Relaxed structures: Mn3Co on amorphous ZrO2

The learned potential PET-MAD made the oxide and the electrode by melting and quenching. DFT then relaxed the atoms toward forces of 0.1 eV/Å.

A periodic stack of oxide and electrode (Co26Mn77O84Zr42), relaxed in r2SCAN:
229
Lattice="10.5 0 0 0 10.5 0 0 0 24.6732" pbc="T T T"
Zr 4.764 0.625 0.01
Zr 2.059 2.692 0.284
Zr 9.549 0.265 0.423
Zr 2.062 8.193 0.457
Zr 7.378 2.894 0.677
Zr 9.8 5.619 0.681
O 3.267 4.221 0.851
O 0.986 6.646 1.133
O 3.593 6.749 1.094
O 0.7 9.514 1.158
O 5.901 9.658 1.188
O 0.573 1.569 1.344
O 0.779 4.078 1.274
O 6.235 7.099 1.382
O 3.244 1.476 1.49
O 5.977 4.405 1.613
O 3.261 9.369 1.565
O 5.895 1.779 1.759
O 8.632 4.288 1.814
O 8.498 1.574 1.936
O 8.582 9.5 1.873
O 9.076 6.776 2.288
Zr 2.289 5.363 2.364
Zr 4.712 8.097 2.398
Zr 1.867 0.254 2.49
Zr 7.02 0.162 2.678
Zr 7.27 5.93 2.805
Zr 10.234 2.896 2.869
Zr 5.307 3.185 3.33
Zr 9.407 8.449 3.509
O 3.817 4.704 3.551
O 2.906 7.196 3.611
O 1.329 1.893 3.713
O 0.651 4.67 3.66
O 5.57 9.524 3.732
O 5.591 6.906 3.835
O 0.473 9.839 3.926
O 6.392 1.483 4.2
O 6.675 4.415 4.16
O 2.964 10.174 4.19
O 7.943 7.267 4.388
O 8.066 9.834 4.441
O 9.381 2.003 4.57
O 0.309 7.342 4.677
O 4.156 2.465 4.836
Zr 1.988 8.529 5.086
Zr 4.164 6.205 5.209
Zr 4.49 0.503 5.312
Zr 6.539 8.421 5.357
Zr 0.679 1.114 5.554
Zr 0.328 5.502 5.593
O 4.334 8.433 5.633
Zr 7.861 1.169 5.737
O 8.955 4.806 5.813
O 2.37 5.336 5.896
O 0.872 3.188 6.113
O 2.708 1.246 6.343
O 6.284 10.33 6.306
Zr 7.026 4.692 6.351
O 6.76 2.677 6.475
Zr 3.004 3.364 6.461
O 4.768 4.598 6.515
O 6.137 6.654 6.482
O 1.088 9.691 6.508
O 9.494 0.372 6.691
Co 2.501 6.727 7.264
Mn 4.037 8.612 7.472
Co 9.291 5.221 7.727
Mn 0.158 3.152 7.812
Mn 9.216 7.692 7.892
Mn 10.207 9.502 7.873
Mn 4.812 6.11 7.994
Mn 2.109 9.164 8.021
Mn 3.509 0.9 8.063
Mn 5.514 10.384 8.09
Mn 7.164 7.033 8.196
Mn 6.812 2.558 8.322
Mn 9.491 1.287 8.361
Co 4.667 3.77 8.512
Mn 0.697 6.904 8.646
Co 2.278 3.099 8.97
Co 7.03 4.891 8.95
Mn 5.458 8.193 9.074
Mn 7.871 9.278 9.103
Mn 1.468 0.615 9.249
Mn 8.668 3.31 9.277
Mn 0.468 4.687 9.34
Mn 2.564 5.366 9.332
Co 3.191 7.521 9.421
Mn 7.537 0.988 9.586
Co 5.045 1.542 9.771
Mn 9.008 6.052 9.819
Mn 3.554 9.949 9.867
Co 0.24 2.413 9.993
Mn 9.587 8.188 10.083
Co 1.311 8.862 10.159
Mn 9.958 0.123 10.289
Co 5.527 6.063 10.302
Mn 5.945 9.889 10.441
Mn 2.884 1.783 10.627
Co 6.447 3.344 10.603
Mn 4.06 3.991 10.581
Mn 7.253 7.669 10.705
Mn 0.856 6.606 11.088
Mn 3.331 6.083 11.335
Mn 8.755 2.097 11.377
Co 1.807 4.181 11.387
Mn 9.821 4.282 11.356
Co 7.601 5.268 11.455
Mn 4.787 8.114 11.489
Mn 8.272 9.735 11.512
Mn 6.52 1.137 11.641
Mn 1.689 0.108 11.671
Mn 4.211 0.141 11.996
Mn 4.788 2.593 12.116
Co 0.627 2.238 12.169
Mn 9.001 7.13 12.209
Mn 2.59 8.509 12.223
Mn 0.059 8.788 12.18
Mn 5.531 5.006 12.453
Mn 9.97 0.424 12.845
Mn 6.314 9.376 12.829
Mn 2.729 2.171 12.912
Mn 7.036 3.019 12.852
Mn 6.648 7.049 12.934
Mn 1.788 6.089 13.067
Mn 3.486 4.412 13.191
Mn 9.976 5.307 13.217
Mn 7.817 0.802 13.408
Mn 4.252 6.819 13.451
Mn 9.398 2.818 13.556
Co 1.217 3.839 13.834
Co 8.537 8.947 13.783
Mn 2.868 0.175 13.905
Mn 5.334 1.196 13.88
Mn 7.753 4.806 13.855
Co 0.02 7.478 14.096
Mn 0.935 9.72 14.129
Mn 4.489 9.143 14.19
Mn 5.381 3.545 14.468
Mn 0.833 1.667 14.589
Mn 2.374 7.602 14.561
Mn 8.366 6.759 14.744
Co 5.817 5.823 14.937
Mn 6.525 8.144 15.046
Mn 3.334 2.551 15.078
Mn 9.379 0.396 15.21
Co 7.767 2.486 15.215
Mn 3.283 5.176 15.192
Mn 6.75 10.491 15.251
Co 9.554 4.293 15.429
Co 0.966 5.671 15.386
Mn 4.35 7.397 15.736
Mn 4.247 0.679 15.837
Mn 0.243 8.919 16.028
Co 2.808 9.357 15.961
Co 1.484 3.441 16.107
Mn 5.696 2.195 16.216
Mn 7.249 4.576 16.203
Co 8.368 8.996 16.206
Mn 1.73 0.755 16.264
Mn 9.805 2.172 16.318
Mn 9.859 7.001 16.438
Co 4.91 4.226 16.737
Mn 1.754 7.369 16.682
Co 5.237 9.331 16.742
Mn 7.669 0.879 16.901
Mn 7.597 6.404 16.888
O 1.599 3.83 18.006
Zr 10.074 4.613 18.036
O 1.596 0.576 18.146
O 9.157 6.521 18.093
O 9.966 2.341 18.239
O 2.774 7.355 18.287
O 6.593 6.715 18.48
O 4.569 4.606 18.603
O 4.793 9.802 18.611
O 7.319 0.922 18.7
Zr 2.744 5.371 18.722
Zr 2.672 9.398 18.669
O 8.296 4.197 18.986
Zr 1.414 2.226 19.289
Zr 6.415 4.916 19.305
Zr 6.227 8.48 19.354
O 0.815 5.847 19.507
O 3.444 1.777 19.706
Zr 10.001 7.607 19.74
O 0.928 9.032 19.742
Zr 5.357 1.063 19.754
Zr 8.471 2.299 19.767
O 8.241 8.579 19.806
O 6.373 2.856 20.049
O 2.444 4.032 20.545
O 4.948 7.434 20.476
O 10.435 3.285 20.568
O 6.374 10.073 20.811
O 3.111 9.419 20.907
O 9.283 0.761 21.026
O 9.519 6.137 21.119
O 1.454 1.296 21.252
O 6.627 5.132 21.323
Zr 0.89 5.14 21.596
O 4.98 1.667 21.706
Zr 8.213 9.595 21.71
Zr 1.198 9.776 21.747
Zr 3.149 2.502 21.816
O 8.243 2.924 21.828
O 10.025 8.625 21.757
O 2.348 6.471 21.951
Zr 3.922 7.909 22.092
Zr 6.26 3.208 22.229
O 7.328 7.812 22.336
Zr 10.102 2.172 22.431
Zr 8.121 5.914 22.566
O 1.401 3.315 23.002
O 4.399 3.985 22.98
O 2.192 8.754 23.269
O 0.2 0.381 23.36
O 9.98 5.084 23.35
O 5.174 6.849 23.526
O 4.98 9.427 23.512
O 3.163 1.438 23.649
O 8.064 9.861 23.83
O 6.949 4.441 23.87
O 6.206 1.872 23.953
O 9.045 2.18 24.233
Zr 6.697 8.29 24.309
O 8.294 6.773 24.438
Zr 4.908 5.195 24.607

A periodic stack of oxide and electrode (Co26Mn77O84Zr42), relaxed in r2SCAN:
229
Lattice="10.5 0 0 0 10.5 0 0 0 25.1081" pbc="T T T"
Zr 6.786 8.466 0.118
Zr 8.081 1.772 0.353
Zr 4.19 10.461 0.407
Zr 3.867 3.405 0.674
O 7.226 10.464 0.832
O 7.621 3.817 0.885
O 10.367 5.008 1.029
O 9.945 2.49 1.209
O 2.02 2.72 1.189
O 6.062 6.659 1.153
Zr 9.823 6.931 1.172
O 5.08 8.941 1.387
O 2.342 10.373 1.411
O 4.707 1.556 1.737
O 2.659 7.557 1.741
O 8.273 8.331 1.707
O 10.453 0.006 1.937
O 4.153 4.839 2.062
Zr 4.445 7.154 2.438
O 7.902 1.702 2.546
Zr 8.87 3.846 2.567
Zr 8.458 10.126 2.587
Zr 1.122 1.755 2.699
O 8.738 5.947 2.799
O 0.155 7.748 2.921
Zr 1.797 8.944 2.944
Zr 5.664 1.224 3.574
O 10.496 3.092 3.704
O 6.728 9.962 3.728
O 3.665 8.691 3.818
O 2.702 2.742 3.906
O 5.78 3.201 3.879
Zr 3.941 4.387 4.083
O 1.424 0.281 4.164
O 2.6 5.86 4.236
O 5.24 6.198 4.242
Zr 9.204 7.169 4.306
O 8.284 3.987 4.521
O 9.253 9.483 4.497
O 4.201 0.707 4.98
O 7.545 7.649 5.34
O 10.268 5.914 5.428
O 1.428 8.466 5.382
O 6.874 1.3 5.481
Zr 10.162 3.735 5.662
Zr 3.573 9.345 5.75
Zr 6.717 3.309 5.788
Zr 7.419 9.839 5.761
Zr 2.769 2.097 5.939
O 4.443 3.452 6.001
Zr 1.789 6.406 5.962
Zr 0.372 10.249 6.009
O 1.757 4.171 6.134
Zr 5.8 6.845 6.108
O 0.512 1.865 6.244
O 3.706 7.238 6.291
O 5.546 9.041 6.346
O 2.339 0.138 6.788
O 8.603 3.266 6.804
O 6.484 5.126 6.796
O 9.062 10.176 6.906
Co 4.38 3.144 7.938
Mn 2.068 4.173 7.994
Co 3.479 7.148 8.17
Mn 5.636 9 8.295
Co 0.561 2.336 8.39
Mn 8.388 3.713 8.502
Mn 8.566 9.621 8.602
Mn 2.093 0.449 8.713
Mn 6.181 4.997 8.72
Co 7.668 7.515 8.746
Co 6.577 2.417 8.947
Mn 1.521 6.039 8.894
Co 10.274 7.588 8.921
Mn 6.851 0.118 9.216
Mn 1.865 8.532 9.211
Co 4.649 0.834 9.393
Co 8.729 1.609 9.398
Mn 3.732 4.922 9.406
Mn 2.795 2.306 9.515
Mn 8.844 5.703 9.537
Mn 5.397 6.961 9.459
Co 0.07 10.07 9.539
Mn 3.958 8.941 9.766
Mn 4.982 3.283 10.185
Mn 9.724 3.619 10.21
Mn 1.449 3.916 10.209
Mn 6.783 8.837 10.515
Mn 0.249 1.605 10.658
Co 7.215 4.05 10.679
Mn 0.265 6.002 10.693
Mn 3.011 6.81 10.661
Mn 9.02 8.143 10.681
Mn 2.472 0.057 10.826
Mn 7.243 6.408 10.799
Mn 0.817 8.432 11.129
Mn 8.767 0.061 11.163
Mn 6.618 1.284 11.229
Mn 5.182 5.287 11.379
Co 4.789 10.12 11.484
Co 4.114 1.843 11.577
Mn 5.194 7.75 11.685
Mn 8.61 2.45 11.78
Mn 3.129 4.383 11.909
Co 1.901 2.212 12.056
Mn 9.012 4.961 12.051
Mn 0.723 4.203 12.345
Co 2.96 8.652 12.282
Mn 0.774 10.492 12.404
Mn 6.139 2.91 12.63
Mn 1.712 6.565 12.628
Co 6.758 9.713 12.627
Mn 9.998 6.961 12.738
Mn 7.714 7.509 12.693
Co 6.936 5.088 12.86
Mn 9.142 9.332 12.854
Co 3.98 6.474 13.133
Mn 10.074 1.767 13.229
Co 2.928 0.361 13.317
Mn 5.237 0.911 13.437
Co 3.727 2.741 13.615
Mn 0.89 8.69 13.749
Mn 7.699 0.987 13.757
Mn 4.849 8.854 13.784
Mn 4.885 4.569 13.889
Co 8.073 3.343 14.15
Mn 6.148 6.929 14.147
Mn 10.277 4.269 14.222
Mn 2.34 4.929 14.167
Mn 8.574 5.854 14.345
Mn 1.58 2.692 14.476
Mn 2.676 7.513 14.697
Mn 9.282 7.949 14.861
Mn 7.179 8.936 14.885
Mn 9.557 10.272 14.906
Mn 1.101 0.5 14.997
Co 0.566 6.459 14.96
Mn 5.91 2.365 15.138
Mn 3.043 9.528 15.225
Mn 6.648 4.82 15.299
Co 5.567 0.036 15.481
Mn 9.843 2.242 15.5
Co 3.55 1.365 15.556
Mn 4.367 5.914 15.661
Mn 3.395 3.699 15.841
Mn 7.759 0.816 16.012
Mn 4.946 8.177 15.987
Co 0.776 8.724 16.029
Mn 0.916 4.453 16.249
Mn 9.029 4.587 16.162
Mn 7.342 6.887 16.301
Mn 2.412 6.202 16.482
Mn 1.642 2.22 16.705
Mn 7.72 2.899 16.741
Mn 8.718 9.066 16.741
Mn 9.551 6.628 16.784
Mn 5.412 3.995 16.873
Mn 2.103 0.074 17.041
Co 10.26 0.424 17.068
Mn 6.564 9.293 17.212
Mn 4.223 10.006 17.305
Co 5.754 1.324 17.42
Mn 5.759 6.297 17.47
Mn 3.719 2.425 17.704
O 1.263 3.627 18.086
O 2.427 6.56 18.294
O 4.787 3.852 18.646
O 9.896 6.876 18.648
O 8.379 2.607 18.67
O 7.884 8.99 18.669
O 2.808 9.921 18.73
Zr 7.798 0.516 18.943
Zr 0.78 5.5 18.933
O 10.01 0.318 18.971
Zr 3.743 7.956 19.012
Zr 10.383 2.416 19.084
O 5.241 6.636 19.26
O 6.006 1.575 19.39
Zr 6.756 3.659 19.484
O 2.962 2.142 19.574
Zr 4.213 0.512 19.886
Zr 8.341 7.356 19.883
O 10.074 4.205 20.136
Zr 3.494 3.951 20.217
O 7.508 5.44 20.264
O 1.986 8.284 20.518
Zr 0.65 9.928 20.49
O 2.05 5.248 20.625
O 9.682 8.616 20.844
O 4.602 9.154 20.911
O 0.02 1.552 21.058
O 5.341 4.183 21.138
O 7.811 0.208 21.158
O 6.847 7.949 21.227
O 2.494 0.109 21.375
O 7.714 2.867 21.354
O 4.976 1.184 21.841
Zr 5.958 6.24 21.819
Zr 9.057 4.443 21.95
O 9.172 6.469 21.852
O 3.912 6.657 22.145
O 3.096 3.382 22.172
Zr 6.351 9.749 22.194
Zr 2.938 8.56 22.255
Zr 9.126 1.137 22.541
Zr 5.939 2.843 22.735
O 0.148 9.928 22.66
Zr 2.816 1.482 22.824
Zr 2.213 5.435 22.762
O 7.167 4.798 22.901
O 0.373 4.715 23.038
O 1.452 7.314 22.96
Zr 9.697 8.04 22.993
O 7.944 9.057 23.424
O 7.116 1.471 23.589
O 9.266 2.97 23.609
O 6.066 6.987 23.694
O 2.695 9.932 23.946
O 1.213 1.71 23.967
O 5.361 9.6 23.961
O 4.143 1.748 24.329
O 5.318 4.014 24.398
O 9.424 0.56 24.535
O 2.506 4.497 24.565
O 8.49 6.704 24.726
Zr 0.546 3.564 24.849
Zr 6.827 5.391 24.902
Zr 0.758 10.297 24.949
O 0.09 8.383 24.967

A periodic stack of oxide and electrode (Co26Mn77O84Zr42), relaxed in r2SCAN:
229
Lattice="10.5 0 0 0 10.5 0 0 0 24.8839" pbc="T T T"
Zr 1.268 5.303 0.046
O 3.719 2.85 0.142
Zr 6.261 5.922 0.118
Zr 7.926 9.022 0.072
O 4.428 9.851 0.11
O 8.823 3.862 0.191
Zr 3.416 8.147 0.164
Zr 7.584 2.158 0.348
O 0.255 0.651 0.536
Zr 1.806 2.021 0.687
O 4.502 6.411 0.816
O 5.735 1.352 0.92
O 8.203 0.361 1.006
O 6.427 3.986 1.181
O 2.105 6.815 1.336
O 10.284 5.861 1.448
O 6.401 8.708 1.422
O 1.549 3.883 1.539
O 7.764 6.343 1.452
O 3.278 1.019 1.91
Zr 4.754 3.094 1.878
O 9.149 8.731 1.872
Zr 8.743 4.649 2.147
Zr 5.191 10.252 2.274
Zr 9.708 0.334 2.38
O 3.763 8.657 2.357
O 8.49 2.444 2.451
Zr 0.391 7.451 2.626
O 0.87 1.685 2.828
Zr 3.743 6.587 2.912
O 0.815 9.497 2.916
O 3.627 4.457 2.977
Zr 7.444 7.802 3.011
O 5.823 6.475 3.206
O 5.438 1.935 3.353
Zr 2.317 0.264 3.594
Zr 1.594 3.582 3.625
O 6.839 9.802 3.577
O 10.065 4.043 3.695
O 9.313 6.953 3.82
O 1.822 6.665 3.926
O 7.468 4.467 4.144
O 9.185 0.699 4.447
O 2.858 2.163 4.395
O 4.162 10.368 4.383
Zr 8.599 2.74 4.579
O 4.16 6.497 5.033
Zr 6.077 5.708 5.141
O 7.141 7.636 5.057
Zr 4.788 2.108 5.262
O 1.807 4.242 5.525
Zr 7.423 10.101 5.522
O 6.904 1.719 5.604
O 1.709 10.29 5.554
O 9.32 9.146 5.895
O 10.206 2.533 5.996
O 5.048 4.005 5.993
Zr 2.369 6.108 5.979
Zr 8.976 7.068 6.029
O 0.364 6.425 6.293
Zr 10.475 0.407 6.415
O 5.661 9.73 6.4
Zr 3.614 9.722 6.451
O 7.366 5.887 6.833
O 3.77 1.285 6.921
O 2.726 7.916 6.981
Mn 1.147 3.457 7.138
Co 6.952 2.154 7.651
Mn 9.476 3.07 7.712
Co 8.626 8.963 7.711
Mn 4.682 3.777 7.879
Mn 2.56 2.376 8.003
Mn 0.366 5.936 8.108
Mn 6.198 9.857 8.229
Co 8.629 0.759 8.303
Co 7.375 4.575 8.254
Mn 7.235 7.101 8.434
Co 1.622 8.484 8.441
Co 3.518 6.914 8.564
Mn 4.662 1.223 8.731
Co 3.986 9.385 8.933
Mn 2.011 0.282 9.003
Mn 0.158 1.727 9.034
Mn 2.802 4.573 8.954
Co 10.323 9.857 9.125
Mn 9.754 7.51 9.206
Mn 0.535 4.01 9.396
Mn 9.114 5.21 9.363
Mn 5.348 5.386 9.406
Mn 6.079 3.138 9.577
Mn 5.541 7.704 9.6
Co 8.495 2.793 9.745
Mn 6.882 0.999 9.797
Mn 7.774 9.258 9.754
Mn 1.428 6.553 9.918
Co 2.096 2.417 10.336
Mn 7.706 6.808 10.51
Mn 2.882 8.249 10.477
Mn 4.041 3.48 10.583
Co 5.54 9.835 10.6
Mn 3.403 0.262 10.723
Mn 9.026 0.565 10.711
Mn 3.646 6.055 10.859
Co 7.254 4.544 10.991
Mn 0.675 8.665 10.978
Mn 1.052 0.383 11.072
Mn 5.304 1.612 11.253
Mn 10.352 2.273 11.345
Mn 1.72 4.856 11.376
Mn 10.178 6.476 11.429
Mn 9.647 4.357 11.476
Mn 8.898 8.572 11.577
Mn 5.712 6.172 11.699
Mn 6.548 8.321 11.999
Mn 7.626 2.426 12.08
Mn 7.294 0.105 12.15
Mn 4.218 8.226 12.16
Mn 3.16 1.697 12.421
Mn 1.931 7.064 12.48
Mn 2.22 9.615 12.571
Mn 1.396 3.196 12.72
Co 3.781 4.128 12.666
Mn 4.852 10.271 12.914
Co 8.08 6.709 12.963
Mn 9.834 10.445 12.95
Co 5.319 2.499 13.249
Mn 6.098 4.692 13.179
Co 8.417 4.497 13.28
Mn 10.318 7.98 13.283
Mn 0.144 5.403 13.516
Mn 1.159 1.132 13.595
Co 9.571 2.469 13.553
Mn 4.033 6.25 13.555
Co 8.045 8.904 13.822
Mn 5.93 7.34 13.992
Mn 8 0.819 14.217
Mn 2.178 4.981 14.245
Mn 3.318 8.332 14.32
Mn 3.288 0.333 14.418
Mn 7.302 2.906 14.459
Mn 3.182 2.716 14.612
Co 1.14 9.579 14.659
Mn 5.992 9.807 14.717
Mn 1.308 7.127 14.876
Mn 0.937 3.078 15.065
Mn 7.047 5.529 15.079
Mn 9.274 6.584 15.1
Mn 5.576 1.44 15.185
Mn 4.745 4.294 15.237
Mn 10.054 0.92 15.351
Mn 9.086 3.872 15.555
Mn 9.731 8.733 15.6
Co 3.39 6.341 15.832
Co 7.268 7.831 15.893
Co 0.446 5.173 16.048
Mn 4.844 8.193 15.977
Mn 8.074 10.057 16.046
Mn 1.941 1.108 16.087
Mn 6.552 3.694 16.425
Co 4.207 10.313 16.383
Mn 8.138 1.875 16.492
Co 2.557 4.15 16.474
Mn 2.279 8.923 16.488
Mn 5.612 6.234 16.596
Co 4.103 2.35 16.728
Mn 8.61 5.379 16.884
Mn 0.737 7.601 16.942
Co 0 2.528 17.066
Mn 0.493 10.206 17.069
O 7.862 0.188 17.79
Zr 5.893 0.981 17.952
O 7.166 2.708 18.004
O 2.648 4.641 18.336
O 5.477 6.229 18.476
Zr 4.571 4.344 18.603
O 0.75 7.028 18.689
O 4.449 2.262 18.765
Zr 0.722 5.003 18.825
Zr 4.896 8.236 18.77
O 8.824 5.21 18.883
O 7.196 8.18 18.923
O 0.018 10.227 18.878
O 10.337 3.012 18.971
O 5.13 10.17 19.36
Zr 8.506 9.658 19.522
Zr 8.28 3.205 19.616
O 3.191 7.751 19.79
Zr 7.295 6.383 19.877
Zr 1.27 8.698 19.863
O 6.461 4.441 19.987
O 2.381 10.445 20.045
Zr 0.642 1.356 20.205
O 8.797 1.229 20.28
O 2.362 2.425 20.392
O 9.715 8.285 20.405
Zr 3.986 1.095 20.551
O 6.153 1.87 20.766
O 1.453 5.19 20.76
O 5.571 7.391 20.89
O 4.049 4.788 20.993
O 7.372 9.69 21.218
O 8.329 6.316 21.552
Zr 3.262 6.634 21.582
O 0.379 0.003 21.703
O 0.252 2.892 21.658
O 8.045 3.398 21.707
O 1.399 7.701 21.699
Zr 5.735 3.716 21.87
Zr 2.184 3.715 22.017
Zr 7.548 1.079 22.077
Zr 9.922 7.29 22.247
O 4.658 10.449 22.204
O 3.996 2.531 22.282
Zr 5.843 8.741 22.429
Zr 9.556 3.646 23.097
O 4.1 7.767 23.087
O 6.056 4.992 23.301
O 2.562 5.476 23.271
O 6.319 2.255 23.444
O 10.276 5.634 23.452
O 8.903 1.709 23.572
O 9.519 8.746 23.601
Zr 0.713 10.198 23.647
O 6.921 10.224 23.635
O 2.365 0.9 23.867
O 6.84 7.603 23.871
Zr 4.524 1.147 23.981
O 1.074 3.387 23.981
O 1.644 8.638 24.358

A periodic stack of oxide and electrode (Co26Mn77O84Zr42), relaxed in r2SCAN:
229
Lattice="10.5 0 0 0 10.5 0 0 0 24.811" pbc="T T T"
O 4.558 2.622 0.032
Zr 7.003 5.739 0.234
Zr 8.849 9.151 0.245
Zr 3.545 7.502 0.382
O 4.85 9.106 0.47
O 2.608 0.6 0.595
Zr 9.9 4.091 0.708
O 8.483 2.441 0.751
O 1.164 2.818 0.859
O 5.122 6.348 1.003
O 7.368 7.767 1.031
Zr 6.421 2.367 1.103
O 1.943 8.504 1.093
O 10.476 0.104 1.166
O 0.812 5.243 1.489
O 9.829 7.933 1.551
O 5.298 0.816 1.676
O 6.293 4.324 1.703
O 7.881 10.225 1.772
O 8.458 5.374 1.856
O 3.292 4.037 1.971
Zr 5.987 9.461 2.207
Zr 0.978 7.036 2.344
Zr 2.016 10.246 2.383
Zr 9.274 1.226 2.546
O 3.114 6.846 2.619
O 9.822 3.269 2.8
Zr 4.579 5.32 2.78
Zr 8.328 7.254 2.929
Zr 1.638 3.135 2.969
O 7.354 2.108 3.103
O 3.801 9.539 3.235
O 0.745 1.126 3.416
O 3.121 1.629 3.395
Zr 7.748 4.131 3.446
O 6.209 7.846 3.46
O 10.166 6.634 3.805
O 1.39 8.679 3.795
O 5.611 4.004 3.989
O 1.781 4.57 4.249
O 6.142 10.434 4.161
O 7.691 5.881 4.436
O 8.569 8.604 4.409
O 9.084 0.807 4.563
Zr 3.235 7.791 4.609
Zr 4.169 0.602 4.747
O 4.29 6.045 4.783
Zr 7.301 1.424 5.3
O 7.866 3.487 5.444
Zr 6.649 8.508 5.43
Zr 10.136 7.74 5.586
Zr 0.353 0.853 5.659
O 4.496 9.017 5.702
O 2.413 0.517 5.812
O 5.318 2.034 5.858
Zr 5.003 4.217 5.904
O 1.804 7.033 5.923
O 0.477 2.89 5.973
Zr 1.391 4.707 6.267
O 10.088 5.799 6.417
O 7.166 10.168 6.381
O 0.031 9.486 6.487
O 3.204 3.831 6.557
Zr 8.125 5.248 6.618
O 8.099 7.487 6.59
O 6.06 5.623 6.936
Co 3.991 8.845 7.56
Mn 2.545 0.576 7.695
Co 0.182 2.593 7.809
Mn 2.17 7.508 7.758
Mn 7.05 0.334 8.049
Mn 5.829 2.136 7.982
Co 5.525 6.936 8.248
Mn 8.675 1.584 8.283
Mn 0.204 8.76 8.344
Co 3.415 3.319 8.396
Co 10.325 6.167 8.36
Mn 7.742 8.078 8.351
Mn 6.382 4.529 8.534
Co 0.267 0.473 8.6
Mn 4.234 0.901 8.839
Mn 8.963 4.106 9.062
Mn 2.364 5.635 9.116
Co 5.721 9.06 9.209
Mn 2.351 9.626 9.243
Mn 0.853 4.053 9.394
Mn 7.766 6.387 9.446
Mn 2 1.885 9.582
Mn 8.564 10.136 9.606
Co 4.509 5.255 9.747
Co 3.771 7.713 9.699
Co 7.353 2.682 9.765
Mn 1.275 7.358 9.878
Mn 9.394 7.94 9.943
Mn 5.109 3.029 10.012
Co 6.121 0.717 10.321
Mn 10.092 1.871 10.275
Mn 9.663 5.552 10.589
Mn 0.312 9.751 10.627
Mn 2.918 3.757 10.724
Mn 5.898 6.903 10.678
Mn 4.019 10.022 10.741
Mn 6.794 4.779 10.959
Mn 6.923 9.094 11.159
Mn 8.3 1.067 11.343
Mn 1.852 0.728 11.351
Co 8.774 3.575 11.394
Mn 1.264 5.346 11.441
Mn 4.082 1.764 11.512
Mn 3.271 6.241 11.554
Mn 2.404 8.49 11.589
Mn 0.712 3.119 11.801
Mn 0.049 7.458 11.795
Co 8.056 6.888 11.886
Mn 6.553 2.369 12.084
Mn 4.924 4.361 12.113
Co 4.749 8.256 12.133
Co 9.001 9.315 12.056
Co 5.689 0.055 12.6
Mn 10.298 0.89 12.696
Mn 9.676 5.231 13.016
Co 0.848 9.393 12.988
Mn 2.785 4.208 13.102
Co 3.305 10.44 13.069
Mn 7.439 4.5 13.229
Mn 6.091 6.31 13.169
Mn 9.016 2.518 13.287
Mn 2.054 1.917 13.401
Mn 1.441 6.566 13.39
Mn 6.948 8.497 13.365
Mn 7.845 0.53 13.504
Mn 4.524 2.165 13.669
Mn 3.954 6.376 13.682
Co 9.702 7.795 13.819
Mn 2.768 8.424 13.841
Mn 0.746 3.997 14.09
Mn 4.884 4.317 14.437
Mn 4.924 9.005 14.364
Mn 8.018 6.575 14.522
Mn 9.535 9.969 14.549
Mn 6.835 2.712 14.565
Mn 1.553 0.122 14.859
Mn 5.974 0.599 15.029
Co 0.082 1.871 14.967
Co 9.009 3.851 15.156
Mn 2.335 5.392 15.226
Mn 10.381 5.983 15.273
Mn 1.027 8.318 15.332
Mn 3.604 0.759 15.528
Mn 2.872 3.108 15.458
Mn 6.726 5.001 15.503
Mn 5.718 7.184 15.52
Mn 7.24 9.319 15.479
Mn 8.363 1.229 15.667
Co 3.419 7.697 15.845
Mn 5.221 2.679 16.191
Co 9.307 8.105 16.167
Mn 4.216 5.546 16.266
Mn 4.706 9.655 16.439
Mn 0.631 3.798 16.459
Mn 8.698 5.649 16.608
Mn 0.028 10.356 16.595
Co 1.695 1.631 16.789
Co 7.501 3.278 16.828
Mn 1.503 6.735 16.768
Mn 2.216 9.519 16.914
Mn 7.187 7.438 16.991
Mn 9.601 2.324 17.11
Co 8.316 9.986 17.324
O 6.041 2.943 17.992
Zr 6.244 5.123 18.232
O 4.184 5.379 18.212
O 4.116 9.284 18.233
O 0.719 9.616 18.249
O 0.38 4.385 18.413
O 8.202 6.133 18.363
O 1.956 6.588 18.607
O 5.956 7.332 18.617
Zr 3.594 1.009 18.684
Zr 2.431 4.266 18.672
O 8.975 2.508 19.015
O 8.026 0.079 19.074
Zr 3.931 7.324 19.161
Zr 6.301 9.334 19.225
Zr 10.158 0.726 19.406
O 3.558 2.83 19.383
Zr 9.191 4.713 19.428
O 5.538 0.726 19.543
Zr 0.575 7.913 19.453
Zr 7.045 2.069 19.799
O 7.035 4.368 20.025
O 2.552 0.118 20.118
O 9.856 6.618 20.399
O 0.607 2.012 20.574
O 4.729 8.679 20.632
O 10.247 9.458 20.615
O 2.043 4.662 20.732
O 2.212 7.74 20.815
O 4.598 6.014 20.873
O 7.254 8.698 20.976
O 8.413 1.105 21.385
O 9.396 4.312 21.473
O 6.477 2.638 21.711
Zr 2.895 9.554 21.704
Zr 0.81 3.428 21.852
Zr 5.891 4.593 21.999
Zr 8.773 9.65 21.993
Zr 2.946 5.974 22.182
Zr 9.703 6.215 22.499
Zr 5.796 8.346 22.453
O 4.592 10.197 22.719
O 4.105 4.378 22.818
O 0.947 5.491 22.822
O 6.483 6.412 23.021
O 1.587 10.292 22.992
O 3.744 7.763 23.064
Zr 7.995 2.162 23.186
O 9.642 8.131 23.198
O 2.076 2.581 23.256
O 7.286 9.17 23.499
O 10.039 2.837 23.575
O 9.306 0.31 23.699
O 6.897 3.957 23.85
O 6.568 1.195 24.197
O 8.987 5.49 24.235
Zr 0.786 1.097 24.258
O 2.826 5.787 24.403
Zr 4.475 0.563 24.534
Zr 2.968 3.765 24.693
